Relaxed point defects in MoTeSe (P-6m2)

Each is one defect in a periodic cell, named by the atoms that it adds and removes. Nearby atoms may have rearranged, and its site needn't be the most stable one. Unless it was free, the lattice is the bulk crystal's, which may come from another functional.

Te in place of one Mo atom (Mo17Se18Te19, charge +2, atomic moments summing to 1.5 μB), relaxed in r2SCAN+rVV10:
54
Lattice="10.2553 0 0 5.1277 8.8814 0 0 0 13.6456" pbc="T T T"
Te 0.6 0.353 0
Mo 5.166 2.965 0
Mo 8.401 3.115 0
Mo 11.919 3.051 0.001
Mo 6.9 5.694 0
Mo 3.373 5.775 0.001
Mo 10.256 5.924 0
Mo 8.617 8.784 -0.001
Mo 11.833 8.878 -0.001
Te 3.385 1.945 1.805
Te 13.611 7.836 1.764
Te 6.827 1.95 1.858
Te 5.115 4.902 1.865
Te 11.948 4.94 1.916
Te 10.257 7.867 1.925
Te 10.141 2.2 1.997
Te 8.578 4.949 1.956
Te 6.972 7.668 1.986
Se 1.703 2.943 5.205
Se 5.115 2.942 5.201
Se 8.533 2.941 5.212
Se 6.821 5.901 5.212
Se 10.248 5.907 5.209
Se 13.666 5.911 5.201
Se 5.119 8.866 5.2
Se 8.538 8.868 5.206
Se 11.961 8.861 5.203
Mo 3.413 1.96 6.823
Mo 6.824 1.955 6.823
Mo 10.25 1.957 6.823
Mo 5.115 4.916 6.824
Mo 8.54 4.921 6.823
Mo 11.962 4.921 6.822
Mo 6.828 7.884 6.823
Mo 10.251 7.884 6.825
Mo 13.671 7.883 6.823
Se 1.704 2.944 8.44
Se 5.115 2.941 8.445
Se 8.531 2.941 8.434
Se 6.823 5.903 8.434
Se 10.249 5.905 8.437
Se 13.665 5.911 8.444
Se 5.119 8.866 8.446
Se 8.536 8.868 8.442
Se 11.962 8.862 8.446
Te 10.142 2.204 11.652
Te 11.947 4.942 11.731
Te 8.577 4.951 11.69
Te 6.968 7.669 11.656
Te 10.256 7.869 11.719
Te 3.384 1.947 11.84
Te 6.827 1.951 11.787
Te 5.115 4.903 11.782
Te 13.614 7.836 11.884

Te in place of one Mo atom (Mo17Se18Te19, charge -2), relaxed in r2SCAN+rVV10:
54
Lattice="10.2553 0 0 5.1277 8.8814 0 0 0 13.6456" pbc="T T T"
Mo 8.543 2.959 0.001
Mo 11.955 2.958 0.001
Mo 6.831 5.924 0
Mo 10.252 5.93 0.001
Mo 13.67 5.92 0.002
Mo 8.549 8.869 0.001
Mo 11.957 8.873 -0.001
Te 3.42 1.972 1.835
Te 6.834 1.974 1.836
Te 10.255 1.973 1.849
Te 5.129 4.936 1.844
Te 8.548 4.943 1.84
Te 11.962 4.938 1.842
Te 6.838 7.898 1.847
Te 13.676 7.898 1.847
Te 10.258 7.896 1.856
Se 5.112 2.987 5.138
Se 8.323 3.047 5.093
Se 1.943 3.056 5.066
Se 6.85 0.002 5.218
Se 3.43 5.919 5.177
Se 6.817 5.927 5.205
Se 10.245 5.917 5.213
Se 5.138 8.779 5.19
Se 8.544 8.873 5.221
Mo 3.545 1.983 6.826
Mo 6.71 2.003 6.821
Te 10.272 2.394 6.825
Mo 5.119 4.922 6.822
Mo 8.485 4.947 6.822
Mo 12.024 4.975 6.82
Mo 6.843 7.844 6.825
Mo 13.671 7.826 6.824
Mo 10.262 7.896 6.824
Se 6.85 0.003 8.428
Se 6.818 5.923 8.441
Se 10.247 5.914 8.429
Se 8.545 8.872 8.43
Se 5.118 2.986 8.507
Se 3.429 5.915 8.467
Se 5.136 8.771 8.463
Se 8.321 3.047 8.553
Se 1.946 3.058 8.58
Te 3.415 1.972 11.806
Te 6.837 1.975 11.806
Te 10.254 1.976 11.796
Te 5.127 4.942 11.801
Te 8.548 4.943 11.806
Te 11.962 4.941 11.806
Te 6.841 7.9 11.798
Te 10.257 7.897 11.79
Te 13.674 7.897 11.799
Mo 5.123 2.961 13.642
Mo 5.125 8.878 13.643

Te in place of one Mo atom (Mo17Se18Te19, charge +3, atomic moments summing to 0.7 μB), relaxed in r2SCAN+rVV10:
54
Lattice="10.2553 0 0 5.1277 8.8814 0 0 0 13.6456" pbc="T T T"
Te 0.641 0.371 0.011
Mo 5.157 2.957 0.001
Mo 8.379 3.104 -0.001
Mo 11.936 3.066 0.004
Mo 6.881 5.683 0.005
Mo 10.256 5.923 0.001
Mo 8.631 8.789 0.003
Te 13.646 7.856 1.707
Te 3.376 1.941 1.829
Te 6.816 1.945 1.865
Te 5.104 4.892 1.873
Te 11.952 4.947 1.929
Te 10.263 7.868 1.935
Te 10.132 2.222 1.984
Te 8.577 4.948 1.962
Te 6.984 7.653 1.982
Se 1.702 2.941 5.206
Se 5.116 2.94 5.205
Se 8.535 2.938 5.212
Se 6.821 5.904 5.213
Se 10.247 5.904 5.212
Se 13.665 5.913 5.202
Se 5.118 8.864 5.2
Se 8.536 8.866 5.207
Se 11.962 8.857 5.203
Mo 3.411 1.959 6.823
Mo 6.827 1.954 6.822
Mo 10.251 1.956 6.822
Mo 5.114 4.919 6.822
Mo 8.538 4.92 6.822
Mo 11.962 4.922 6.822
Mo 6.827 7.885 6.823
Mo 10.251 7.884 6.823
Mo 13.671 7.883 6.823
Se 1.701 2.943 8.438
Se 5.115 2.943 8.44
Se 8.532 2.941 8.433
Se 6.821 5.906 8.433
Se 10.246 5.906 8.433
Se 13.663 5.913 8.443
Se 8.535 8.867 8.44
Se 11.962 8.861 8.444
Se 15.373 8.866 8.446
Te 10.133 2.218 11.675
Te 11.946 4.945 11.716
Te 8.573 4.952 11.688
Te 6.976 7.653 11.677
Te 10.257 7.87 11.708
Te 3.374 1.941 11.822
Te 6.814 1.948 11.779
Te 5.108 4.892 11.775
Te 13.63 7.844 11.904
Mo 3.37 5.774 13.643
Mo 11.83 8.872 13.642

Te in place of one Mo atom (Mo17Se18Te19, charge +1, atomic moments summing to 2.4 μB), relaxed in r2SCAN+rVV10:
54
Lattice="10.2553 0 0 5.1277 8.8814 0 0 0 13.6456" pbc="T T T"
Te 0.546 0.324 0.001
Mo 5.103 2.925 0
Mo 11.942 3.03 0.001
Mo 8.486 3.068 0
Mo 3.349 5.782 0.001
Mo 6.893 5.791 0
Mo 10.27 5.931 0
Mo 8.613 8.81 -0.001
Mo 11.824 8.854 -0.001
Te 3.373 1.936 1.838
Te 6.828 1.949 1.826
Te 5.113 4.901 1.833
Te 13.583 7.822 1.79
Te 8.572 4.945 1.904
Te 11.945 4.936 1.919
Te 10.251 7.864 1.929
Te 10.168 2.181 2.007
Te 6.971 7.703 1.996
Se 1.707 2.946 5.206
Se 5.121 2.946 5.198
Se 8.536 2.945 5.209
Se 3.415 5.912 5.2
Se 6.826 5.902 5.209
Se 10.25 5.91 5.207
Se 5.122 8.868 5.2
Se 8.543 8.87 5.207
Se 11.964 8.865 5.202
Mo 3.418 1.963 6.823
Mo 6.828 1.959 6.822
Mo 10.253 1.96 6.824
Mo 5.119 4.918 6.825
Mo 8.543 4.923 6.823
Mo 11.964 4.925 6.822
Mo 6.831 7.885 6.823
Mo 10.255 7.885 6.825
Mo 13.674 7.884 6.823
Se 1.708 2.947 8.439
Se 5.122 2.944 8.448
Se 8.534 2.945 8.437
Se 3.414 5.912 8.445
Se 6.828 5.905 8.438
Se 10.252 5.906 8.44
Se 5.123 8.868 8.446
Se 8.54 8.87 8.441
Se 11.964 8.866 8.446
Te 10.17 2.184 11.643
Te 6.965 7.703 11.648
Te 8.57 4.948 11.742
Te 11.943 4.937 11.728
Te 10.25 7.865 11.715
Te 3.372 1.938 11.807
Te 6.828 1.949 11.819
Te 5.113 4.902 11.814
Te 13.583 7.821 11.853

Te in place of one Mo atom (Mo17Se18Te19, charge -1, atomic moments summing to 0.8 μB), loosely relaxed in r2SCAN+rVV10:
54
Lattice="10.2553 0 0 5.1277 8.8814 0 0 0 13.6456" pbc="T T T"
Mo 5.123 2.963 -0.001
Mo 8.544 2.96 0
Mo 11.957 2.96 0
Mo 6.832 5.924 -0.001
Mo 10.252 5.928 0
Mo 13.669 5.923 0.001
Mo 8.545 8.875 0.001
Mo 11.96 8.877 0.001
Mo 15.38 8.879 -0.001
Te 3.419 1.976 1.836
Te 6.835 1.977 1.836
Te 10.255 1.976 1.846
Te 5.129 4.941 1.841
Te 8.548 4.943 1.837
Te 11.963 4.941 1.84
Te 6.838 7.899 1.845
Te 10.257 7.9 1.849
Te 13.677 7.899 1.845
Se 1.934 3.044 5.085
Se 8.322 3.052 5.091
Se 6.854 0.004 5.218
Se 5.123 2.986 5.152
Se 3.426 5.909 5.17
Se 6.822 5.911 5.199
Se 10.249 5.922 5.209
Se 5.138 8.77 5.208
Se 8.536 8.871 5.224
Mo 3.538 1.994 6.824
Mo 6.735 2.006 6.823
Te 10.251 2.411 6.823
Mo 5.116 4.928 6.823
Mo 8.497 4.952 6.822
Mo 12.017 4.978 6.821
Mo 6.824 7.826 6.824
Mo 13.678 7.812 6.824
Mo 10.267 7.898 6.824
Se 6.854 0.004 8.429
Se 6.823 5.909 8.447
Se 10.25 5.921 8.435
Se 5.138 8.765 8.442
Se 8.537 8.869 8.424
Se 5.125 2.986 8.494
Se 3.426 5.906 8.475
Se 1.935 3.044 8.56
Se 8.323 3.051 8.554
Te 3.418 1.976 11.808
Te 6.836 1.977 11.808
Te 10.255 1.977 11.799
Te 5.127 4.942 11.804
Te 8.548 4.943 11.808
Te 11.963 4.942 11.807
Te 6.839 7.901 11.801
Te 10.257 7.901 11.798
Te 13.674 7.899 11.802

Mo in place of one Se atom (Mo19Se17Te18, charge +2), relaxed in r2SCAN+rVV10:
54
Lattice="10.2553 0 0 5.1277 8.8814 0 0 0 13.6456" pbc="T T T"
Mo 10.252 0.01 0.047
Mo 3.407 0.014 0.072
Mo 6.845 0.018 0.075
Mo 5.124 2.966 0.064
Mo 8.535 2.956 0.071
Mo 11.963 2.964 0.071
Mo 6.819 5.937 0.072
Mo 10.257 5.927 0.069
Mo 13.678 5.937 0.076
Te 3.422 1.989 1.903
Te 6.83 1.991 1.911
Te 10.257 1.97 1.911
Te 5.129 4.94 1.907
Te 8.544 4.947 1.897
Te 11.968 4.946 1.905
Te 6.815 7.924 1.914
Te 10.257 7.911 1.899
Te 13.702 7.925 1.919
Mo 5.13 8.824 5.031
Se 1.721 2.93 5.102
Se 5.129 2.942 5.089
Se 8.536 2.913 5.099
Se 3.448 5.904 5.112
Se 6.801 5.911 5.104
Se 10.256 5.904 5.108
Se 8.545 8.873 5.11
Se 11.98 8.88 5.115
Mo 10.253 1.882 6.693
Mo 3.449 1.972 6.725
Mo 6.813 1.977 6.73
Mo 5.133 4.881 6.735
Mo 8.55 4.918 6.728
Mo 11.968 4.918 6.735
Mo 6.773 7.906 6.714
Mo 10.26 7.878 6.741
Mo 13.755 7.917 6.722
Se 3.42 0.005 8.341
Se 6.841 0.009 8.343
Se 1.724 2.924 8.332
Se 8.531 2.935 8.339
Se 3.439 5.885 8.345
Se 6.825 5.877 8.348
Se 5.128 2.938 8.372
Se 10.251 5.897 8.353
Se 5.135 8.871 8.432
Te 3.416 1.984 11.866
Te 6.84 1.985 11.864
Te 10.257 1.994 11.865
Te 5.126 4.95 11.87
Te 8.54 4.946 11.88
Te 11.972 4.948 11.873
Te 6.843 7.906 11.863
Te 10.26 7.911 11.877
Te 13.671 7.906 11.865

Mo in place of one Se atom (Mo19Se17Te18, charge +1, atomic moments summing to 0.9 μB), loosely relaxed in r2SCAN+rVV10:
54
Lattice="10.2553 0 0 5.1277 8.8814 0 0 0 13.6456" pbc="T T T"
Mo 3.412 0.007 0.035
Mo 6.839 0.009 0.038
Mo 10.252 0.009 0.009
Mo 5.121 2.963 0.028
Mo 8.537 2.957 0.032
Mo 11.96 2.961 0.034
Mo 6.822 5.929 0.035
Mo 10.253 5.924 0.03
Mo 13.676 5.93 0.039
Te 3.423 1.985 1.871
Te 6.835 1.987 1.874
Te 10.256 1.968 1.874
Te 5.131 4.937 1.876
Te 8.547 4.944 1.868
Te 11.968 4.944 1.872
Te 6.82 7.919 1.872
Te 10.26 7.904 1.87
Te 13.702 7.921 1.878
Mo 5.156 8.788 4.977
Se 1.707 2.909 5.144
Se 5.129 2.947 5.135
Se 8.544 2.9 5.144
Se 3.448 5.916 5.148
Se 6.794 5.94 5.143
Se 10.253 5.908 5.141
Se 8.527 8.88 5.146
Se 6.867 0.008 5.154
Mo 10.248 1.872 6.757
Mo 3.442 1.977 6.762
Mo 6.818 1.979 6.767
Mo 5.126 4.894 6.772
Mo 8.548 4.925 6.76
Mo 11.963 4.923 6.768
Mo 6.788 7.914 6.786
Mo 10.256 7.882 6.776
Mo 13.754 7.93 6.771
Se 3.424 0.009 8.388
Se 1.714 2.938 8.365
Se 5.129 2.944 8.406
Se 8.544 2.943 8.375
Se 3.426 5.89 8.377
Se 6.825 5.884 8.387
Se 10.251 5.902 8.383
Se 11.966 8.88 8.381
Se 5.125 8.874 8.465
Te 3.417 1.984 11.831
Te 6.839 1.984 11.83
Te 10.258 1.995 11.825
Te 5.128 4.948 11.833
Te 8.543 4.946 11.839
Te 11.972 4.947 11.837
Te 6.846 7.905 11.828
Te 10.261 7.908 11.838
Te 13.672 7.905 11.83

Mo in place of one Se atom (Mo19Se17Te18, charge -1, atomic moments summing to 0.9 μB), loosely relaxed in r2SCAN+rVV10:
54
Lattice="10.2553 0 0 5.1277 8.8814 0 0 0 13.6456" pbc="T T T"
Mo 5.085 2.939 0.024
Mo 8.5 2.925 0.022
Mo 11.909 2.942 0.027
Mo 6.78 5.904 0.021
Mo 10.217 5.902 0.02
Mo 13.626 5.894 0.019
Mo 8.497 8.848 0.028
Mo 11.914 8.859 0.019
Mo 15.338 8.859 0.007
Te 10.21 1.936 1.868
Te 3.377 1.955 1.857
Te 6.793 1.952 1.862
Te 5.083 4.915 1.862
Te 8.506 4.916 1.851
Te 11.921 4.921 1.868
Te 6.774 7.883 1.868
Te 10.217 7.873 1.867
Te 13.635 7.877 1.852
Se 6.916 0.02 5.13
Se 1.7 2.939 5.106
Se 6.862 5.85 5.15
Se 3.486 5.965 5.13
Se 8.529 8.868 5.105
Se 5.167 2.973 5.159
Se 8.51 2.999 5.152
Se 10.223 5.89 5.226
Mo 0.753 0.425 5.588
Mo 3.446 1.98 6.718
Mo 13.729 7.918 6.726
Mo 6.878 1.983 6.786
Mo 5.167 4.949 6.786
Mo 12.016 4.94 6.772
Mo 10.29 7.917 6.773
Mo 10.138 2.272 6.886
Mo 8.47 4.879 6.862
Mo 7.038 7.623 6.882
Se 0.119 0.057 8.175
Se 3.502 0.018 8.415
Se 5.111 2.939 8.373
Se 1.785 3.01 8.415
Se 10.284 5.922 8.387
Se 13.696 5.971 8.376
Se 12.024 8.858 8.375
Se 8.43 2.984 8.561
Se 6.809 5.791 8.561
Te 3.372 1.952 11.838
Te 6.789 1.954 11.824
Te 10.214 1.956 11.816
Te 5.081 4.912 11.824
Te 8.505 4.916 11.837
Te 11.921 4.915 11.818
Te 6.797 7.877 11.814
Te 10.21 7.876 11.819
Te 13.629 7.875 11.816

Mo in place of one Te atom (Mo19Se18Te17, charge +1, atomic moments summing to 0.8 μB), loosely relaxed in r2SCAN+rVV10:
54
Lattice="10.2553 0 0 5.1277 8.8814 0 0 0 13.6456" pbc="T T T"
Mo 10.275 0.183 0.045
Mo 8.703 2.917 0.021
Mo 10.245 5.996 0.043
Mo 8.589 8.85 0.045
Mo 11.938 8.87 0.049
Mo 5.125 2.99 0.057
Mo 3.437 5.908 0.062
Mo 6.809 5.909 0.075
Mo 10.279 2.032 1.765
Te 3.338 1.963 1.852
Te 6.91 1.98 1.869
Te 5.116 4.93 1.934
Te 8.591 4.905 1.891
Te 11.905 4.888 1.857
Te 10.269 7.916 1.939
Te 6.819 7.957 1.896
Te 13.706 7.957 1.88
Se 10.253 0.011 5.195
Se 5.124 2.948 5.188
Se 8.561 2.943 5.194
Se 11.941 2.941 5.194
Se 3.413 5.913 5.188
Se 6.836 5.913 5.189
Se 10.253 5.913 5.19
Se 8.542 8.875 5.189
Se 11.966 8.875 5.189
Mo 3.417 1.966 6.807
Mo 6.837 1.968 6.807
Mo 10.253 1.967 6.837
Mo 5.126 4.927 6.806
Mo 8.547 4.928 6.808
Mo 11.962 4.928 6.807
Mo 6.838 7.89 6.808
Mo 10.256 7.891 6.807
Mo 13.674 7.889 6.808
Se 1.717 2.959 8.437
Se 5.124 2.951 8.429
Se 8.532 2.959 8.437
Se 3.415 5.912 8.429
Se 6.833 5.912 8.428
Se 10.253 5.915 8.429
Se 5.125 8.861 8.437
Se 8.545 8.872 8.43
Se 11.965 8.874 8.431
Te 10.258 1.989 11.631
Te 10.265 7.916 11.803
Te 3.436 1.97 11.856
Te 6.838 1.985 11.87
Te 5.127 4.941 11.866
Te 8.542 4.966 11.854
Te 11.963 4.972 11.854
Te 6.839 7.896 11.867
Te 13.683 7.905 11.876
Mo 11.819 2.896 13.64

Mo in place of one Te atom (Mo19Se18Te17, charge -1, atomic moments summing to 0.8 μB), relaxed in r2SCAN+rVV10:
54
Lattice="10.2553 0 0 5.1277 8.8814 0 0 0 13.6456" pbc="T T T"
Mo 10.217 5.91 0.036
Mo 6.898 5.954 0.002
Mo 8.519 8.853 0.035
Mo 6.873 0.01 0.091
Mo 5.137 2.92 0.051
Mo 11.864 2.894 0.07
Mo 13.643 5.941 0.054
Mo 9.674 1.63 1.305
Te 5.142 4.937 1.835
Te 3.333 1.953 1.888
Te 6.9 2.004 1.935
Te 11.902 4.861 1.888
Te 8.563 4.969 1.929
Te 6.867 7.896 1.923
Te 10.262 7.899 1.87
Te 13.727 7.918 1.942
Se 0.024 0.034 5.211
Se 3.441 0.024 5.209
Se 6.866 0.024 5.205
Se 1.724 2.977 5.213
Se 5.147 2.98 5.208
Se 8.581 2.978 5.212
Se 3.44 5.94 5.205
Se 6.858 5.941 5.216
Se 10.281 5.941 5.207
Mo 3.441 1.996 6.833
Mo 6.862 2 6.831
Mo 10.278 1.997 6.849
Mo 5.146 4.955 6.832
Mo 8.575 4.957 6.835
Mo 11.989 4.957 6.832
Mo 6.863 7.922 6.835
Mo 10.282 7.919 6.825
Mo 13.699 7.914 6.831
Se 6.861 0.022 8.45
Se 0.021 0.017 8.461
Se 3.449 0.022 8.454
Se 1.733 2.984 8.465
Se 5.148 2.981 8.459
Se 8.564 2.983 8.463
Se 3.439 5.94 8.459
Se 6.854 5.94 8.451
Se 10.284 5.949 8.453
Te 8.565 5.043 11.68
Te 6.939 7.857 11.683
Te 6.821 1.968 11.822
Te 13.651 7.87 11.813
Te 10.167 1.919 11.898
Te 3.381 1.988 11.878
Te 5.112 4.923 11.888
Te 11.958 4.887 11.88
Te 10.297 7.919 11.885
Mo 8.447 3.214 13.585
Mo 5.274 8.652 13.577

One Se vacancy (Mo38Se37Te38, charge -2, atomic moments summing to 1.8 μB), relaxed in r2SCAN+rVV10:
113
Lattice="-11.9645 -8.8814 0 -13.6738 5.9209 0 -6.8369 0 -13.6456" pbc="T T T"
Mo -23.928 -5.92 -13.642
Mo -20.509 -5.921 -13.639
Mo -17.093 -5.922 -13.638
Mo -29.058 -2.96 -13.638
Mo -25.638 -2.959 -13.639
Mo -22.219 -2.96 -13.64
Mo -18.801 -2.958 -13.639
Mo -15.383 -2.959 -13.641
Mo -11.964 -2.96 -13.642
Mo -27.347 0.001 -13.639
Mo -23.929 0.002 -13.64
Mo -20.51 0.003 -13.64
Mo -17.092 0.002 -13.641
Mo -13.673 0.002 -13.644
Mo -10.253 0 -13.641
Mo -22.218 2.964 -13.639
Mo -18.801 2.965 -13.639
Mo -15.381 2.962 -13.642
Te -22.219 -6.911 -11.792
Te -18.803 -6.917 -11.79
Te -15.384 -6.91 -11.789
Te -17.093 -3.95 -11.791
Te -27.349 -3.949 -11.791
Te -23.929 -3.95 -11.792
Te -20.51 -3.95 -11.792
Te -13.675 -3.948 -11.792
Te -25.639 -0.988 -11.792
Te -22.22 -0.988 -11.793
Te -18.802 -0.986 -11.793
Te -15.383 -0.987 -11.795
Te -11.965 -0.988 -11.794
Te -8.541 -0.983 -11.79
Te -23.929 1.974 -11.793
Te -20.511 1.974 -11.79
Te -17.092 1.974 -11.793
Te -13.674 1.972 -11.794
Te -18.808 4.937 -11.788
Se -13.669 -5.917 -8.463
Se -25.652 -2.955 -8.467
Se -22.221 -2.978 -8.466
Se -18.801 -2.987 -8.458
Se -15.379 -2.969 -8.467
Se -11.942 -2.949 -8.459
Se -23.915 0.006 -8.467
Se -20.507 -0.009 -8.461
Se -17.102 -0.001 -8.465
Se -13.668 0.005 -8.466
Se -15.405 2.969 -8.458
Se -11.971 2.959 -8.462
Se -20.485 -5.986 -8.447
Se -17.121 -5.979 -8.445
Se -29.123 -2.957 -8.445
Se -8.507 -2.91 -8.445
Se -10.19 0.004 -8.445
Se -18.841 3.007 -8.446
Mo -18.805 -6.885 -6.761
Mo -15.372 -6.9 -6.84
Mo -20.519 -3.968 -6.84
Mo -17.079 -3.962 -6.84
Mo -23.941 -3.944 -6.846
Mo -13.659 -3.939 -6.846
Mo -10.237 -3.947 -6.839
Mo -25.628 -0.981 -6.846
Mo -22.218 -1.001 -6.846
Mo -18.8 -1.006 -6.844
Mo -15.382 -0.988 -6.849
Mo -11.956 -0.973 -6.84
Mo -8.562 -1.002 -6.759
Mo -5.11 -1.009 -6.76
Mo -20.51 1.959 -6.836
Mo -17.111 1.969 -6.839
Mo -13.687 1.979 -6.845
Mo -10.265 1.979 -6.837
Mo -15.393 4.948 -6.84
Se -20.532 -5.919 -5.19
Se -17.071 -5.917 -5.192
Se -13.66 -5.912 -5.223
Se -25.643 -2.954 -5.223
Se -22.226 -2.971 -5.224
Se -18.801 -2.981 -5.226
Se -15.374 -2.96 -5.226
Se -11.95 -2.952 -5.226
Se -8.539 -2.98 -5.189
Se -23.919 -0.003 -5.223
Se -20.508 -0.019 -5.221
Se -17.095 -0.011 -5.225
Se -13.678 0.004 -5.226
Se -10.267 0.012 -5.191
Se -6.836 -0.002 -5.211
Se -3.407 0.015 -5.192
Se -18.807 2.935 -5.19
Se -15.399 2.967 -5.226
Se -11.981 2.965 -5.222
Te -15.382 -6.91 -1.843
Te -11.965 -6.907 -1.845
Te -23.927 -3.948 -1.846
Te -20.511 -3.947 -1.843
Te -17.093 -3.948 -1.843
Te -13.675 -3.949 -1.842
Te -10.257 -3.95 -1.841
Te -6.839 -3.95 -1.842
Te -22.221 -0.988 -1.84
Te -18.803 -0.989 -1.842
Te -15.383 -0.988 -1.841
Te -11.966 -0.988 -1.843
Te -8.547 -0.988 -1.847
Te -5.129 -0.988 -1.847
Te -17.091 1.973 -1.843
Te -13.673 1.974 -1.842
Te -10.256 1.974 -1.842
Te -6.837 1.972 -1.848
Te -15.385 4.933 -1.847
Mo -11.963 -8.88 -0.002
